Relaxed crystal structures

CuWO4 (I41/a), relaxed in r2SCAN+U:
{"group": "I4_1/a", "origin": 2, "cell": {"a": 9.463, "c": 5.979}, "sites": [["Cu", "8c", 0, 0, 0], ["W", "8d", 0, 0, 0.5], ["O", "16f", 0.1542, 0.1665, 0.9893], ["O", "16f", 0.1491, 0.1421, 0.5303]]}

BaCu2O3 (I41/amd), relaxed in r2SCAN+U:
{"group": "I4_1/amd", "origin": 2, "cell": {"a": 5.733, "c": 10.508}, "sites": [["Ba", "4a", 0, 0.75, 0.125], ["Cu", "8d", 0, 0, 0.5], ["O", "4b", 0, 0.25, 0.375], ["O", "8e", 0, 0.25, 0.624]]}

BaCu2O3 (I41/amd), relaxed in HSE06:
{"group": "I4_1/amd", "origin": 2, "cell": {"a": 5.757, "c": 10.453}, "sites": [["Ba", "4a", 0, 0.75, 0.125], ["Cu", "8d", 0, 0, 0.5], ["O", "4b", 0, 0.25, 0.375], ["O", "8e", 0, 0.25, 0.624]]}

Y2Cu2O5 (I41/amd), relaxed in r2SCAN+U:
{"group": "I4_1/amd", "origin": 2, "cell": {"a": 6.805, "c": 10.473}, "sites": [["Y", "8c", 0, 0, 0], ["Cu", "8d", 0, 0, 0.5], ["O", "4a", 0, 0.75, 0.125], ["O", "16g", 0.2849, 0.5349, 0.875]]}

Cu2Sc2O5 (I41/amd), relaxed in r2SCAN+U:
{"group": "I4_1/amd", "origin": 2, "cell": {"a": 6.487, "c": 10.091}, "sites": [["Sc", "8c", 0, 0, 0], ["Cu", "8d", 0, 0, 0.5], ["O", "4a", 0, 0.75, 0.125], ["O", "16g", 0.2769, 0.5269, 0.875]]}

CuO (C2/c), relaxed in r2SCAN+U:
{"group": "C2/c", "cell": {"a": 5.128, "b": 2.96, "c": 15.333, "beta": 89}, "sites": [["Cu", "4a", 0, 0, 0], ["Cu", "8f", 0.2819, 0.8546, 0.1664], ["O", "8f", 0.0651, 0.5117, 0.0831], ["O", "4e", 0, 0.6828, 0.25]]}

CuWO4 (P2/c), relaxed in r2SCAN+U:
{"group": "P2/n", "cell": {"a": 9.338, "b": 5.817, "c": 4.862, "beta": 87.43}, "sites": [["Cu", "4g", -0.0007, 0.3375, 0.2487], ["W", "2e", 0.25, 0.8488, 0.25], ["W", "2f", 0.25, 0.1989, 0.75], ["O", "4g", 0.1187, 0.3952, 0.911], ["O", "4g", 0.124, 0.6599, 0.4224], ["O", "4g", 0.1441, 0.9285, 0.9423], ["O", "4g", 0.1404, 0.1385, 0.4359]]}

BaCu3O4 (P4/mmm), relaxed in r2SCAN+U:
{"group": "P4/mmm", "cell": {"a": 5.506, "c": 3.95}, "sites": [["Ba", "1d", 0.5, 0.5, 0.5], ["Cu", "1a", 0, 0, 0], ["Cu", "2f", 0, 0.5, 0], ["O", "4j", 0.2471, 0.2471, 0]]}

Y2Cu2O5 (Pna21), relaxed in r2SCAN+U:
{"group": "Pna2_1", "cell": {"a": 10.809, "b": 3.502, "c": 12.468}, "sites": [["Y", "4a", 0.0429, 0.2214, 0], ["Y", "4a", 0.2073, 0.2213, 0.3289], ["Cu", "4a", 0.0114, 0.3387, 0.7161], ["Cu", "4a", 0.2382, 0.1572, 0.6133], ["O", "4a", 0.0724, 0.2768, 0.5666], ["O", "4a", 0.075, 0.7277, 0.3547], ["O", "4a", 0.1247, 0.3385, 0.1645], ["O", "4a", 0.1753, 0.7241, 0.9748], ["O", "4a", 0.1771, 0.218, 0.7631]]}
